Relaxed structures: Y2Ga2Se

In Y2Ga2Se, every Ga atom was replaced by Al or In. Each began in the structure of Y2Ga2Se, and the atoms and the lattice relaxed within its symmetry.

Y2Ga2Se (R-3m), relaxed in r2SCAN+SOC (our DFT code):
{"group": "R-3m", "cell": {"a": 4.111, "c": 22.862}, "sites": [["Ga", "6c", 0, 0, 0.1798], ["Se", "3a", 0, 0, 0], ["Y", "6c", 0, 0, 0.4099]]}

Y2Ga2Se (R-3m), relaxed in TM (VASP):
{"group": "R-3m", "cell": {"a": 4.101, "c": 22.402}, "sites": [["Ga", "6c", 0, 0, 0.1797], ["Se", "3a", 0, 0, 0], ["Y", "6c", 0, 0, 0.4093]]}

Y2Al2Se (R-3m), relaxed in PBEsol (our DFT code):
{"group": "R-3m", "cell": {"a": 4.215, "c": 21.776}, "sites": [["Al", "6c", 0, 0, 0.1739], ["Se", "3a", 0, 0, 0], ["Y", "6c", 0, 0, 0.406]]}

Y2Al2Se (R-3m), relaxed in r2SCAN+SOC (our DFT code):
{"group": "R-3m", "cell": {"a": 4.222, "c": 22.584}, "sites": [["Al", "6c", 0, 0, 0.1748], ["Se", "3a", 0, 0, 0], ["Y", "6c", 0, 0, 0.4079]]}

Y2Al2Se (R-3m), relaxed in TM (VASP):
{"group": "R-3m", "cell": {"a": 4.214, "c": 22.082}, "sites": [["Al", "6c", 0, 0, 0.1735], ["Se", "3a", 0, 0, 0], ["Y", "6c", 0, 0, 0.4073]]}

Y2In2Se (R-3m), relaxed in PBEsol (our DFT code):
{"group": "R-3m", "cell": {"a": 4.418, "c": 21.981}, "sites": [["In", "6c", 0, 0, 0.1874], ["Se", "3a", 0, 0, 0], ["Y", "6c", 0, 0, 0.3997]]}

Y2In2Se (R-3m), relaxed in r2SCAN+SOC (our DFT code):
{"group": "R-3m", "cell": {"a": 4.421, "c": 23.004}, "sites": [["In", "6c", 0, 0, 0.1878], ["Se", "3a", 0, 0, 0], ["Y", "6c", 0, 0, 0.4026]]}

Y2In2Se (R-3m), relaxed in TM (VASP):
{"group": "R-3m", "cell": {"a": 4.447, "c": 21.973}, "sites": [["In", "6c", 0, 0, 0.1862], ["Se", "3a", 0, 0, 0], ["Y", "6c", 0, 0, 0.4005]]}

Y2Al2Se (R-3m), held on the lattice of Y2Ga2Se, relaxed in r2SCAN (our DFT code):
{"group": "R-3m", "cell": {"a": 4.111, "c": 22.87}, "sites": [["Al", "6c", 0, 0, 0.1759], ["Se", "3a", 0, 0, 0], ["Y", "6c", 0, 0, 0.4083]]}

Y2Al2Se (R-3m), held on the lattice of Y2Ga2Se, relaxed in PBEsol (our DFT code):
{"group": "R-3m", "cell": {"a": 4.092, "c": 22.182}, "sites": [["Al", "6c", 0, 0, 0.1756], ["Se", "3a", 0, 0, 0], ["Y", "6c", 0, 0, 0.4066]]}

Y2Al2Se (R-3m), held on the lattice of Y2Ga2Se, relaxed in r2SCAN+SOC (our DFT code):
{"group": "R-3m", "cell": {"a": 4.111, "c": 22.862}, "sites": [["Al", "6c", 0, 0, 0.1759], ["Se", "3a", 0, 0, 0], ["Y", "6c", 0, 0, 0.4082]]}

Y2Al2Se (R-3m), held on the lattice of Y2Ga2Se, relaxed in TM (VASP):
{"group": "R-3m", "cell": {"a": 4.102, "c": 22.398}, "sites": [["Al", "6c", 0, 0, 0.1746], ["Se", "3a", 0, 0, 0], ["Y", "6c", 0, 0, 0.4077]]}
